Relaxed structures: Mg3Hf on amorphous SiO2

The learned potential PET-MAD made the oxide and the electrode by melting and quenching. DFT then relaxed the atoms toward forces of 0.1 eV/Å.

A periodic stack of oxide and electrode (Hf13Mg40O68Si34), relaxed in r2SCAN:
155
Lattice="10.5 0 0 0 10.5 0 0 0 26.2615" pbc="T T T"
Si 5.412 1.968 0.146
O 5 0.395 0.173
Si 2.23 8.069 0.19
O 1.774 6.511 0.29
O 6.43 8.691 0.279
O 4.066 2.809 0.378
O 8.321 4.082 0.541
Si 4.96 9.334 0.6
O 8.867 9.826 0.561
Si 2.731 3.393 1.051
Si 7.788 8.792 1.159
O 6.556 2.234 1.258
O 8.547 7.347 1.344
O 1.779 9.038 1.407
Si 7.912 2.997 1.725
O 1.951 2.238 1.869
O 9.081 1.884 2.042
O 3.162 4.562 2.089
O 4.716 9.298 2.202
O 7.311 9.201 2.649
Si 8.788 6.807 2.834
Si 1.553 9.547 2.944
O 0.018 10.163 2.927
O 9.794 5.502 3.1
O 7.568 3.682 3.167
Si 9.722 1.042 3.297
Si 5.845 9.507 3.325
O 2.41 0.346 3.515
Si 1.92 1.916 3.457
O 7.402 6.531 3.638
Si 3.573 4.409 3.65
O 5.996 0.539 3.817
O 5.071 3.853 3.763
O 1.978 8.232 3.801
O 9.667 7.696 3.938
O 0.377 1.975 4.016
O 2.676 3.14 4.225
O 3.455 5.894 4.303
O 8.596 0.762 4.412
Si 6.521 3.708 4.425
Si 10.18 6.238 4.548
O 5.481 8.621 4.601
Si 2.466 7.077 4.868
Si 7.083 0.877 4.976
O 1.123 6.152 5.154
Si 7.509 6.281 5.261
O 6.763 2.406 5.365
O 6.668 4.932 5.483
O 9.072 5.829 5.694
O 7.167 7.555 6.147
O 2.837 7.784 6.234
Si 5.965 8.733 6.202
O 6.895 10.276 6.184
Mg 0.384 2.286 6.74
Mg 1.333 8.61 7.302
Mg 2.947 3.461 7.782
Mg 4.016 8.233 7.903
Mg 2.763 0.589 8.04
Mg 9.311 5.151 8.025
Mg 7.226 10.494 8.241
Mg 4.734 5.481 8.677
Mg 10.225 0.386 8.938
Mg 5.36 2.374 9.26
Mg 1.687 6.073 9.292
Mg 9.6 8.072 9.283
Mg 6.825 7.49 9.598
Mg 0.682 3.37 9.785
Hf 1.79 8.888 10.207
Mg 4.846 9.939 10.486
Mg 2.803 1.416 10.83
Mg 8.473 2.617 10.762
Mg 6.411 4.78 10.936
Mg 3.395 4.157 11.124
Hf 9.49 5.742 11.127
Hf 7.793 10.101 11.113
Mg 4.354 7.192 11.225
Mg 0.201 0.816 11.704
Hf 5.812 1.871 12.167
Hf 1.695 6.481 12.425
Hf 10.144 8.564 12.437
Mg 7.24 7.225 12.563
Hf 0.416 3.637 12.771
Hf 2.742 9.55 12.788
Mg 7.732 4.007 13.434
Hf 8.292 1.072 13.634
Mg 4.831 4.695 13.625
Hf 5.945 9.74 13.622
Mg 3.056 2.225 13.742
Hf 9.697 6.068 14.088
Mg 4.077 7.389 14.49
Mg 0.621 0.634 14.658
Hf 1.111 8.184 14.973
Hf 8.71 8.941 15.095
Mg 1.935 5.051 15.169
Mg 5.717 1.85 15.265
Mg 6.782 6.569 15.424
Mg 10.061 3.259 15.578
Mg 3.415 10.2 15.712
Mg 7.482 4.002 16.622
Mg 6.169 9.29 16.638
Mg 4.562 4.691 16.722
Mg 8.424 0.985 16.769
Mg 2.324 2.363 16.824
Mg 9.781 6.716 17.001
Mg 2.751 7.201 17.329
Mg 0.444 9.863 17.407
O 3.272 10.331 20.176
O 3.332 2.683 20.288
O 4.622 5.195 20.272
O 7.846 1.043 20.412
O 4.939 7.962 20.425
O 9.944 9.772 20.62
O 5.813 2.909 20.813
O 5.593 0.183 20.907
Si 4.488 9.478 20.887
Si 2.932 1.256 20.955
Si 4.407 3.722 20.966
O 1.323 1.237 21.12
Si 6.495 1.512 21.203
Si 4.888 6.512 21.228
Si 8.591 10.422 21.321
Si 0.365 0.105 21.728
O 7.528 9.404 22.022
O 6.205 6.098 22.157
O 3.61 6.554 22.247
O 9.526 0.72 22.443
O 3.702 1.246 22.418
O 3.994 9.202 22.413
O 3.892 4.014 22.499
O 7.027 1.743 22.73
O 1.161 9.68 22.771
Si 3.58 5.371 23.368
Si 4.103 10.486 23.392
Si 6.914 9.286 23.547
Si 6.267 6.291 23.814
O 6.23 7.892 23.886
O 5.674 10.349 23.88
O 2.165 5.398 24.149
Si 7.404 2.263 24.209
O 8.362 3.566 24.16
O 4.87 5.63 24.358
O 8.289 9.381 24.392
Si 1.419 9.88 24.357
O 2.917 0.031 24.515
O 7.523 5.822 24.754
O 0.162 0.167 25.026
O 5.992 2.489 24.982
O 1.468 8.456 25.077
O 8.252 1.287 25.18
Si 8.616 4.708 25.293
O 10.155 5.289 25.262
Si 9.082 10.43 25.332
Si 1.278 5.327 25.525
O 1.695 3.933 26.215
O 3.825 8.371 26.222

A periodic stack of oxide and electrode (Hf13Mg40O68Si34), relaxed in r2SCAN:
155
Lattice="10.5 0 0 0 10.5 0 0 0 26.9715" pbc="T T T"
O 3.821 0.077 0.022
O 1.521 5.924 0.128
O 2.897 3.671 0.594
O 5.489 8.666 0.85
Si 6.902 7.916 1.006
O 10.261 7.718 1.187
Si 4.432 9.805 1.279
Si 0.686 6.414 1.44
O 8.037 8.996 1.381
O 1.857 1.484 1.937
O 10.275 5.139 1.883
O 3.189 8.996 1.937
Si 2.677 2.91 2.035
O 10.235 10.292 1.997
Si 9.493 8.856 2.072
O 5.186 0.391 2.202
O 6.757 6.777 2.195
O 10.074 2.474 2.62
O 1.673 6.901 2.641
Si 0.444 1.079 2.678
O 4.071 2.647 2.801
O 4.214 6.717 2.922
O 1.766 3.872 2.967
Si 0.143 3.97 2.955
Si 2.973 7.779 2.979
Si 4.912 1.402 3.432
Si 5.704 7.089 3.385
O 9.268 8.354 3.599
O 5.841 8.691 3.767
O 6.284 2.01 4.057
O 0.685 0.645 4.224
O 10.138 4.471 4.376
O 2.922 8.497 4.425
O 4.038 0.553 4.519
O 7.55 4.362 4.959
O 5.931 6.697 5.014
Si 9.091 8.21 5.209
Si 7.026 2.776 5.302
Si 3.487 9.746 5.311
Si 9.041 4.955 5.438
Si 6.078 8.375 5.377
O 9.147 6.599 5.554
Si 0.634 0.081 5.746
O 7.609 8.713 5.747
O 8.364 1.986 5.769
O 10.191 9.229 5.859
O 4.822 9.119 6.133
O 2.18 10.196 6.166
O 5.977 3.03 6.492
Mg 5.991 5.072 6.647
O 0.154 1.288 6.76
O 9.388 4.166 6.829
Si 9.255 2.331 7.184
Mg 5.64 1.862 8.153
Mg 8.79 5.202 8.619
Mg 1.276 1.576 8.673
Mg 3.403 3.818 8.956
Mg 4.779 9.236 8.963
Mg 5.801 6.163 9.342
Mg 9.225 9.911 9.652
Mg 8.821 2.352 9.84
Mg 2.815 6.581 9.835
Hf 0.676 4.271 10.417
Hf 3.653 1.236 10.509
Mg 1.595 9.418 10.635
Hf 6.586 0.385 10.932
Mg 5.856 3.283 10.925
Mg 10.181 7.09 10.874
Mg 7.321 7.992 11.161
Mg 8.232 4.94 11.644
Hf 0.804 1.623 11.816
Mg 4.33 8.948 11.836
Hf 3.045 3.898 12
Mg 5.291 6.225 12.509
Mg 2.073 6.936 12.603
Hf 9.525 9.797 12.595
Hf 8.23 2.117 12.818
Mg 4.853 1.126 13.215
Hf 0.238 4.338 13.318
Hf 1.971 10.084 13.655
Mg 8.74 6.887 13.805
Hf 6.743 9.326 13.795
Mg 5.675 3.671 13.915
Mg 2.59 2.419 14.694
Hf 10.215 1.55 14.779
Mg 3.231 5.222 14.774
Mg 3.98 8.141 14.831
Hf 8.346 3.996 15.161
Mg 1.056 7.303 15.293
Mg 6.133 6.262 15.473
Mg 9.369 9.226 15.461
Hf 7.342 1.234 15.678
Mg 4.435 0.344 15.972
Mg 0.607 4.492 16.372
Mg 1.534 10.231 16.668
Mg 6.621 8.824 16.823
Mg 5.525 3.488 16.87
Mg 8.781 6.485 16.966
Mg 9.008 2.751 17.815
Mg 3.118 5.49 17.78
Mg 3.766 8.43 17.94
Mg 9.107 10.202 18.036
Mg 0.781 7.688 18.368
Mg 6.173 0.812 18.57
Mg 5.911 6.184 18.586
O 0.16 2.877 19.495
O 2.613 1.886 20.233
O 5.164 0.813 20.536
Si 1.015 1.84 20.526
O 6.245 5.492 20.609
O 0.486 0.319 20.704
Si 10.342 3.913 20.811
O 8.714 4 20.832
O 0.232 8.027 20.817
Si 4.011 1.981 21.009
O 4.65 3.443 21.097
O 0.405 5.39 21.237
Si 7.701 5.138 21.386
O 8.558 6.491 21.548
Si 0.387 9.485 21.615
Si 10.168 6.755 21.712
O 0.628 2.841 21.785
Si 5.385 4.668 21.833
Si 5.056 0.123 22.077
O 4.353 9.171 22.208
O 3.943 1.281 22.495
O 1.716 9.372 22.534
O 9.519 9.52 22.521
O 6.83 4.442 22.609
O 4.336 5.327 22.843
O 6.409 0.224 22.949
Si 3.091 8.909 23.238
O 10.337 7.217 23.287
O 3.032 7.365 23.707
Si 9.383 8.47 23.783
O 7.939 7.78 24.049
O 0.082 1.474 24.111
Si 4.03 6.183 24.196
O 3.378 9.788 24.55
Si 6.524 0.306 24.587
O 5.444 6.845 24.665
O 8.002 0.865 24.991
O 9.795 9.442 25.036
Si 9.611 0.579 25.13
O 5.231 1.16 25.096
Si 6.701 7.767 25.1
O 6.282 9.329 25.204
O 2.531 1.606 25.349
O 3.325 5.242 25.334
Si 0.984 2.072 25.385
Si 3.746 0.555 25.474
O 1.112 3.679 25.65
O 10.432 1.254 26.416
Si 2.231 4.629 26.404
O 7.214 7.234 26.544

A periodic stack of oxide and electrode (Hf13Mg40O68Si34), relaxed in r2SCAN:
155
Lattice="10.5 0 0 0 10.5 0 0 0 27.2343" pbc="T T T"
Si 2.379 5.309 0.074
O 0.05 2.118 0.229
Si 0.981 9.557 0.251
O 0.833 5.531 0.537
Si 10.203 6.701 0.54
O 0.424 8.125 0.686
O 3.19 4.416 1.196
O 5.749 8.056 1.312
Si 3.183 2.774 1.367
O 0.924 0.034 1.536
Si 0.491 1.591 1.713
O 9.173 6.583 1.774
O 4.399 2.001 2.117
O 1.807 2.416 2.165
O 6.261 10.485 2.38
Si 6.18 8.85 2.658
O 9.776 1.736 2.785
Si 5.446 1.227 3.096
O 7.632 8.25 3.183
Si 8.767 7.051 3.267
O 4.893 8.582 3.639
O 6.305 2.453 3.739
O 8.096 5.778 4.006
O 10.167 7.29 4.119
O 2.451 10.122 4.15
O 4.838 0.473 4.4
Si 9.628 2.054 4.382
O 9.72 3.673 4.538
Si 3.979 9.587 4.545
O 3.973 4.295 4.944
O 0.377 1.271 5.039
Si 8.728 4.811 5.132
O 8.219 1.643 5.151
Si 1.833 0.624 5.296
Si 6.857 2.599 5.264
O 1.636 5.544 5.266
Si 0.45 6.654 5.438
O 2.921 1.8 5.504
O 7.432 4.045 5.748
Si 3.916 2.979 5.931
O 3.743 8.931 5.99
Si 3.048 5.184 6.057
O 9.662 5.764 6.143
O 5.489 2.401 6.26
O 1.11 7.848 6.267
O 1.671 10.266 6.673
O 3.62 6.393 6.891
Si 2.42 8.648 7.016
O 3.105 3.822 7.083
Mg 0.52 0.176 8.233
Mg 7.137 7.967 8.348
Mg 9.329 5.494 8.41
Mg 5.527 1.598 8.506
Mg 4.401 6.31 8.698
Mg 8.164 0.381 9.573
Mg 10.408 2.923 9.66
Mg 2.099 8.583 9.764
Hf 7.098 3.904 10.11
Mg 9.479 8.013 10.238
Mg 3.046 1.169 10.312
Hf 5.37 9.246 10.432
Mg 1.493 5.619 10.65
Hf 6.453 6.654 11.022
Hf 0.272 0.188 11.13
Hf 4.276 4.051 11.096
Hf 5.949 1.426 11.405
Mg 9.329 5.088 11.636
Mg 3.684 7.016 12.144
Hf 8.719 2.098 12.193
Hf 8.125 9.662 12.35
Mg 1.322 2.821 12.514
Mg 0.422 8.155 12.803
Mg 2.739 9.948 12.766
Hf 6.496 4.085 13.025
Mg 5.487 9.121 13.427
Mg 8.368 6.846 13.544
Mg 4.133 1.909 13.787
Hf 10.248 0.413 14.117
Mg 3.681 4.746 14.132
Mg 0.772 5.57 14.115
Hf 7.184 1.136 14.526
Mg 9.287 3.426 14.858
Mg 3.111 7.673 15.009
Mg 5.975 6.671 15.089
Hf 8.077 8.982 15.64
Mg 1.599 2.926 15.69
Mg 2.431 0.067 15.819
Mg 0.423 8.352 15.955
Mg 6.737 3.921 16.187
Mg 5.222 9.754 16.238
Hf 8.873 6.135 16.362
Mg 4.514 2.139 16.744
Mg 10.074 0.699 16.978
Mg 4.147 5.208 17.065
Mg 1.245 5.707 17.123
Mg 7.263 1.019 17.602
Mg 6.527 7.373 17.981
Mg 3.333 8.056 17.977
Mg 9.352 3.786 18.171
Mg 9.637 7.398 18.81
Mg 6.063 3.801 19.017
Mg 4.889 10.409 19.228
Si 8.985 1.106 19.937
O 9.752 2.702 20.128
O 10.074 10.437 20.568
O 5.884 2.947 20.682
O 10.382 7.7 20.82
O 0.446 4.946 21.069
O 7.86 1.167 21.175
O 5.289 0.376 21.29
Si 6.369 1.73 21.526
Si 10.158 3.535 21.458
Si 10.191 9.213 21.608
Si 0.433 6.418 21.774
O 1.9 6.872 22.292
O 3.606 8.923 22.261
O 0.529 2.566 22.444
O 8.88 4.022 22.368
O 8.795 9.067 22.379
O 0.979 9.266 22.617
Si 4.861 9.898 22.565
O 6.179 9.028 22.922
O 9.895 6.339 23.023
Si 2.275 8.313 22.972
O 6.291 1.986 23.147
Si 7.685 9.046 23.529
Si 9.292 4.953 23.645
O 4.387 0.371 23.775
Si 0.494 2.696 24.068
Si 5.267 1.629 24.339
O 0.04 4.224 24.391
O 7.89 7.755 24.443
O 7.858 10.341 24.469
O 2.539 8.1 24.563
O 1.909 2.28 24.689
O 8.078 5.22 24.664
O 9.918 1.758 24.811
O 4.378 2.894 24.788
Si 8.011 6.593 25.535
Si 3.01 2.963 25.641
O 5.955 1.115 25.71
Si 7.259 0.208 25.928
O 2.532 4.475 25.927
O 4.745 8.371 26.03
Si 3.153 8.126 26.076
Si 9.864 1.189 26.317
O 0.063 10.224 26.326
O 9.378 6.67 26.387
O 6.734 6.703 26.517
O 7.029 9.344 26.743
O 8.323 1.075 26.754
O 2.968 6.767 26.942
O 2.471 9.343 26.896
Si 6.032 8.1 26.968
O 3.147 2.198 27.07

A periodic stack of oxide and electrode (Hf13Mg40O68Si34), relaxed in r2SCAN:
155
Lattice="10.5 0 0 0 10.5 0 0 0 26.6652" pbc="T T T"
Si 7.895 3.504 0.071
O 6.592 4.448 0.174
O 0.541 2.255 0.608
O 9.227 4.227 0.63
O 8.634 8.316 0.596
Si 5.112 4.863 0.671
O 3.125 1.694 0.97
O 7.697 2.181 0.986
O 1.246 4.737 1.173
Si 0.066 3.636 1.312
O 5.101 6.307 1.419
Si 4.032 7.537 1.427
O 4.566 3.766 1.714
O 2.552 6.964 1.724
Si 9.496 8.164 1.944
O 5.485 1.305 1.992
O 10.421 6.845 2.026
Si 4.167 2.241 2.062
O 10.457 9.451 2.12
Si 1.326 6.033 2.155
Si 6.989 1.745 2.371
O 4.378 8.632 2.554
O 10.314 3.45 2.909
O 7.856 0.555 3.072
O 8.391 8.187 3.136
O 1.27 0.92 3.247
O 3.532 2.206 3.537
O 6.896 2.948 3.478
Si 0.584 9.988 3.504
O 1.467 5.381 3.645
O 7.843 5.631 3.605
Si 7.523 7.177 4.012
Si 4.829 8.737 4.116
Si 0.591 4.111 4.189
O 1.535 8.93 4.216
Si 2.253 1.639 4.348
O 6.031 7.635 4.254
O 5.371 10.225 4.435
Si 8.502 0.467 4.563
O 9.875 10.164 4.601
O 1.467 2.963 4.916
O 8.638 1.975 5.135
Si 7.22 2.796 5.071
Si 8.468 5.292 5.106
O 9.966 4.751 5.18
O 3.719 8.439 5.227
O 2.628 0.499 5.424
O 8.277 6.919 5.528
O 7.583 10.122 5.643
Si 2.353 9.305 5.667
O 6.119 1.863 5.776
O 7.443 4.236 5.78
Si 5.994 0.226 5.866
Mg 8.905 8.603 6.585
O 5.346 10.233 7.179
Mg 1.203 8.963 8.116
Mg 4.273 10.277 8.713
Mg 0.329 6.041 9.164
Mg 8.792 8.816 9.425
Mg 8.864 3.74 9.596
Mg 5.721 5.434 9.655
Mg 3.352 7.603 9.991
Mg 1.329 3.201 10.154
Mg 7.375 1.076 10.483
Mg 10.467 0.665 10.591
Mg 4.258 2.833 11.073
Mg 0.805 8.181 11.223
Mg 5.794 8.84 11.159
Mg 8.044 6.603 11.351
Mg 3.042 0.164 11.466
Mg 2.416 5.431 11.758
Mg 7.014 3.738 12.071
Mg 10.011 4.713 12.36
Hf 8.49 9.387 12.394
Mg 5.175 6.033 12.622
Hf 9.126 1.789 13.231
Hf 6.225 0.733 13.252
Hf 1.583 2.711 13.289
Hf 3.247 8.303 13.342
Hf 0.757 10.235 13.394
Mg 4.44 3.414 13.857
Mg 10.39 7.33 13.867
Hf 6.224 8.374 14.125
Hf 7.817 5.904 14.385
Mg 2.226 5.742 14.591
Hf 3.368 0.561 14.651
Hf 7.1 3.105 15.006
Hf 8.725 9.84 15.189
Hf 10.053 4.213 15.393
Mg 5.12 5.688 15.69
Hf 0.491 1.432 15.763
Mg 1.418 8.928 15.933
Mg 2.666 3.339 16.196
Mg 6.03 0.274 16.27
Mg 4.115 8.421 16.334
Mg 9.847 6.97 16.766
Mg 7.093 7.974 17.107
Mg 8.411 1.843 17.229
Mg 7.695 4.948 17.298
Mg 5.362 2.909 17.484
Mg 2.126 5.996 17.501
Mg 2.78 0.645 17.771
Mg 9.965 9.903 17.957
Mg 0.397 3.351 18.205
Mg 4.965 6.536 18.665
Mg 5.181 9.636 19.021
Mg 2.121 8.54 19.237
O 5.458 3.303 19.569
O 8.045 2.502 20.479
O 0.342 2.847 20.543
O 3.111 1.64 20.652
Si 4.269 2.854 20.707
Si 6.669 3.353 20.776
O 3.034 3.96 20.936
Si 1.923 2.735 21.138
O 9.818 0.54 21.222
Si 9.463 2.132 21.237
O 7.083 4.87 21.181
O 0.723 8.638 21.174
O 9.2 6.497 21.323
O 5.513 2.762 21.817
Si 10.272 7.497 21.998
Si 7.924 5.867 22.146
Si 10.498 9.882 22.111
O 1.609 2.459 22.695
O 7.05 7.096 22.746
O 9.467 8.755 22.713
O 9.159 2.543 22.764
O 0.652 6.665 23.072
O 8.489 5.012 23.396
O 0.834 10.489 23.361
O 2.763 4.486 23.751
Si 1.659 3.344 24.034
Si 9.118 3.636 23.96
Si 6.666 7.909 24.091
O 5.286 8.831 24.068
O 3.671 6.834 24.303
O 0.16 3.862 24.383
Si 0.789 7.026 24.663
O 1.549 8.449 24.798
O 7.788 8.818 24.759
Si 0.928 9.925 24.902
Si 3.087 5.493 24.957
O 8.209 3.114 25.186
Si 4.648 7.779 25.16
O 2.256 2.627 25.327
O 6.07 6.927 25.275
O 9.807 7.184 25.275
O 1.623 5.947 25.508
O 9.957 9.847 25.553
Si 9.028 8.542 25.718
O 1.807 0.246 25.946
O 4.059 4.924 26.098
Si 1.915 1.711 26.601
O 4.071 8.217 26.602

A periodic stack of oxide and electrode (Hf13Mg40O68Si34), relaxed in r2SCAN:
155
Lattice="10.5 0 0 0 10.5 0 0 0 27.1124" pbc="T T T"
O 1.495 1.648 0.076
Si 0.614 3.034 0.164
O 1.196 4.506 0.443
O 4.741 7.93 0.403
O 7.14 9.915 0.428
O 0.945 9.574 0.607
O 0.336 6.984 1.003
Si 5.737 4.976 1.189
O 9.97 2.868 1.298
O 4.256 5.61 1.388
O 7.028 6.024 1.363
Si 1.04 8.305 1.635
Si 4.038 7.212 1.661
O 2.564 7.814 1.869
Si 7.457 10.138 2.005
O 9.066 10.318 2.084
O 6.675 0.988 2.537
O 6.244 4.148 2.544
Si 7.434 5.299 2.805
Si 9.777 3.279 2.853
O 7.039 8.819 2.866
O 8.901 4.654 2.966
O 4.812 7.509 3.026
O 0.324 8.719 3.027
Si 10.088 10.152 3.342
O 0.866 0.673 3.503
O 9.132 2.031 3.592
O 0.748 3.368 3.603
Si 6.209 7.763 3.778
O 7.105 6.397 3.95
Si 6.314 1.424 4.074
O 4.821 1.981 4.358
Si 0.976 1.987 4.463
O 9.194 10.31 4.697
O 6.423 10.482 4.785
O 7.354 2.218 5.039
Si 8.817 1.376 5.198
O 2.394 1.943 5.201
O 5.709 8.173 5.283
Si 3.901 1.567 5.644
O 10.362 1.946 5.706
Si 5.622 9.672 5.884
O 4.18 10.47 5.994
O 8.483 0.972 6.88
O 4.126 2.471 6.971
O 6.465 9.724 7.277
Mg 2.89 4.081 7.46
Mg 10.251 1.622 7.739
Si 7.341 0.534 8.057
Mg 3.19 7.176 8.49
Mg 10.374 7.526 8.485
Mg 5.468 5.48 8.59
Mg 7.795 3.461 8.765
Mg 0.164 4.614 8.976
Mg 1.742 9.877 9.015
Hf 4.364 2.108 9.065
Mg 6.174 8.721 9.087
Mg 1.458 1.999 10.136
Mg 7.991 6.394 10.07
Mg 9.244 9.912 10.264
Hf 6.569 1.011 10.492
Hf 2.965 4.602 10.53
Hf 1.715 7.43 10.959
Hf 4.048 9.833 10.986
Hf 5.95 3.91 11.063
Mg 9.014 2.642 11.34
Mg 4.92 6.907 11.265
Mg 10.194 5.22 11.8
Hf 3.92 2.048 12.063
Mg 1.288 10.198 12.115
Hf 6.796 9.215 12.312
Mg 9.583 7.992 12.666
Mg 7.418 5.811 12.926
Mg 1.246 3.065 12.98
Hf 6.63 1.994 13.328
Mg 9.306 0.569 13.443
Mg 4.081 4.892 13.382
Mg 3.164 8.216 13.475
Mg 1.244 6.056 14.028
Hf 9.084 3.495 14.458
Mg 4.939 10.291 14.483
Mg 2.026 0.719 14.712
Mg 5.692 7.336 14.746
Mg 0.427 8.778 15.135
Mg 7.877 9.232 15.148
Mg 4.221 2.535 15.337
Hf 6.541 4.432 15.457
Hf 8.937 6.33 15.47
Mg 1.259 3.724 16.008
Hf 7.249 1.617 16.054
Mg 10.159 1.005 16.475
Mg 3.778 5.583 16.462
Mg 3.134 8.617 16.491
Mg 0.869 6.459 17.412
Mg 8.671 4.019 17.54
Mg 6.691 6.633 17.501
Mg 5.853 9.704 17.49
Mg 9.095 8.608 17.714
Mg 5.659 3.2 17.997
Mg 8.062 0.856 18.776
O 9.011 4.287 19.614
O 0.865 5.671 19.94
O 0.972 2.904 19.978
Si 0.089 4.238 20.233
O 2.11 0.454 20.926
O 2.115 8.088 21.009
Si 1.213 1.815 21.206
Si 8.415 4.581 21.201
Si 1.549 6.544 21.217
O 9.198 8.601 21.291
O 10.202 1.125 21.369
O 8.269 6.169 21.424
O 7.09 3.814 21.693
O 2.672 5.451 21.683
O 9.909 4.14 21.755
Si 1.98 9.553 21.799
Si 9.651 10.11 21.848
O 0.301 6.689 22.219
Si 9.27 7.225 22.178
O 1.996 2.83 22.302
O 4.506 3.641 22.488
O 0.535 9.614 22.569
O 8.246 10.441 22.563
Si 2.952 4.148 22.651
Si 6.054 3.321 22.893
O 3.009 9.726 23.035
O 6.355 1.733 23.123
Si 7.655 0.923 23.679
O 8.828 7.255 23.731
O 8.864 1.963 24.018
O 2.713 4.861 24.12
O 2.169 7.621 24.186
O 6.389 4.082 24.262
Si 2.557 9.197 24.511
Si 2.881 6.306 24.868
O 7.401 0.09 25.033
O 4.449 6.666 25.091
O 1.456 10.149 25.244
Si 8.893 6.856 25.309
O 6.325 8.36 25.504
O 3.843 9.217 25.473
Si 9.217 2.178 25.579
Si 7.028 4.284 25.735
O 7.795 5.708 25.659
O 10.293 6.15 25.738
O 10.465 3.173 25.785
Si 4.834 8.021 25.918
O 8.745 8.308 26.064
Si 7.471 9.336 26.076
O 7.923 2.986 26.164
O 9.757 0.759 26.257
O 2.296 6.36 26.37
Si 0.8 0.254 26.62
O 5.836 4.31 26.841
Si 0.846 5.978 26.96

A periodic stack of oxide and electrode (Hf13Mg40O68Si34), relaxed in r2SCAN:
155
Lattice="10.5 0 0 0 10.5 0 0 0 24.9465" pbc="T T T"
Si 6.437 5.005 0.422
Si 3.737 6.056 0.429
O 8.867 2.712 0.497
O 2.891 4.683 0.712
O 5.288 9.768 0.788
Si 3.993 0.276 0.898
Si 0.218 7.207 0.922
O 0.583 5.637 1.038
O 5.204 5.815 1.028
O 9.095 7.265 0.977
O 7.888 9.913 0.953
O 0.827 2.933 1.218
O 3.158 7.324 1.211
O 2.677 9.911 1.252
Si 1.504 4.401 1.506
O 7.631 5.019 1.517
Si 9.854 2.41 1.739
O 4.156 1.411 2.05
Si 8.303 6.373 2.075
O 0.932 8.114 2.088
Si 2.514 8.528 2.054
O 9.729 0.828 2.199
Si 8.249 0.098 2.38
O 7.307 1.379 2.654
O 7.127 7.242 2.745
O 9.407 3.368 2.962
O 1.662 4.395 3.121
O 9.463 6.088 3.154
O 5.619 3.238 3.405
Si 4.433 2.062 3.521
O 3.31 8.815 3.465
O 7.942 9.551 3.608
O 3.393 6.345 3.924
Si 6.728 2.126 3.967
Si 7.251 8.13 4.09
O 3.039 2.457 4.237
O 5.463 1.162 4.486
Si 1.846 3.529 4.485
Si 4.065 7.764 4.467
Si 9.399 3.366 4.58
O 5.664 8.096 4.628
Si 9.598 6.332 4.74
O 7.988 2.567 4.922
O 0.424 2.827 4.93
O 0.677 6.731 5.011
O 8.38 7.401 5.073
Si 2.251 6.256 5.151
O 9.283 4.825 5.332
O 2.252 4.681 5.58
O 3.151 7.515 5.904
Mg 3.181 7.704 8.069
Mg 4.675 1.772 8.236
Mg 4.149 4.805 8.264
Mg 9.537 4.849 8.259
Mg 7.043 9.896 8.342
Mg 10.103 7.985 8.37
Mg 1.699 10.353 8.38
Mg 1.657 2.869 8.604
Mg 6.778 6.923 8.653
Mg 9.479 1.365 8.841
Mg 6.805 4.341 9.995
Hf 1.557 5.415 10.063
Mg 4.081 10.264 10.394
Mg 6.76 1.361 10.66
Hf 4.242 6.509 10.728
Hf 1.648 8.387 10.689
Hf 4.001 3.338 10.811
Hf 9.207 6.407 10.842
Mg 9.379 9.66 10.825
Hf 9.715 3.523 10.872
Hf 1.308 1.08 11.165
Mg 6.526 8.775 11.22
Mg 6.629 6.302 12.571
Mg 1.682 3.549 12.689
Mg 9.066 1.317 12.776
Hf 6.641 3.383 12.83
Hf 1.353 6.558 12.878
Mg 3.654 1.308 12.995
Hf 3.781 8.498 12.973
Mg 8.73 8.132 13.273
Hf 9.397 4.618 13.571
Hf 0.987 9.469 13.633
Mg 6.308 0.237 13.668
Mg 4.153 5.316 13.66
Mg 0.58 1.807 14.851
Mg 5.765 8.114 15.27
Mg 7.892 2.386 15.361
Mg 4.879 2.812 15.408
Mg 1.669 4.647 15.387
Mg 7.021 5.172 15.359
Mg 8.89 10.07 15.423
Hf 2.632 7.528 15.496
Mg 3.565 10.409 15.541
Mg 10.113 7.047 15.624
Mg 9.748 4.137 16.848
Mg 4.418 5.48 16.831
Mg 0.97 9.608 16.834
Mg 6.337 0.255 17.063
Mg 2.225 2.385 17.354
Mg 7.211 7.285 17.885
Mg 4.059 8.488 17.997
Mg 1.545 6.184 18.05
Mg 7.028 4.294 18.311
O 6.848 0.278 19.081
O 9.209 1.546 19.422
O 6.657 6.096 19.373
O 1.677 1.784 19.515
Si 6.007 9.356 19.75
Si 7.724 1.272 20.039
O 4.318 2.323 20
O 6.904 2.714 20.129
O 1.287 5.672 20.093
Si 0.109 1.856 20.164
Si 2.892 1.98 20.668
O 7.358 8.708 20.693
O 10.452 3.37 20.795
Si 5.477 3.035 20.903
Si 6.291 5.928 20.924
O 5.286 4.622 20.959
Si 1.182 4.344 21.17
O 5.502 10.086 21.222
O 0.271 0.711 21.28
O 2.446 3.37 21.403
Si 1.489 6.69 21.431
O 3.007 7.149 21.399
O 7.837 0.628 21.541
O 3.085 0.769 21.688
O 7.678 5.468 21.653
O 5.503 7.077 21.821
O 0.545 7.942 21.754
Si 6.964 9.76 21.895
O 5.359 2.458 22.414
O 1.156 5.404 22.414
Si 4.099 7.454 22.558
Si 0.143 0.48 22.865
O 3.785 8.989 23.045
O 7.759 2.857 23.082
Si 8.295 5.739 23.112
O 8.941 7.199 23.071
Si 10.187 8.18 23.132
Si 3.099 10.471 23.098
O 9.655 9.718 23.156
O 10.243 1.939 23.445
O 6.871 9.336 23.465
O 1.524 10.417 23.471
O 9.4 4.621 23.605
Si 6.319 2.509 23.712
O 3.844 6.442 23.802
Si 9.138 3.038 23.886
O 7.035 5.81 24.11
O 3.763 0.828 24.322
O 0.617 7.807 24.411
O 6.478 1.14 24.49
O 5.897 3.581 24.841
Si 6.643 10.104 24.887
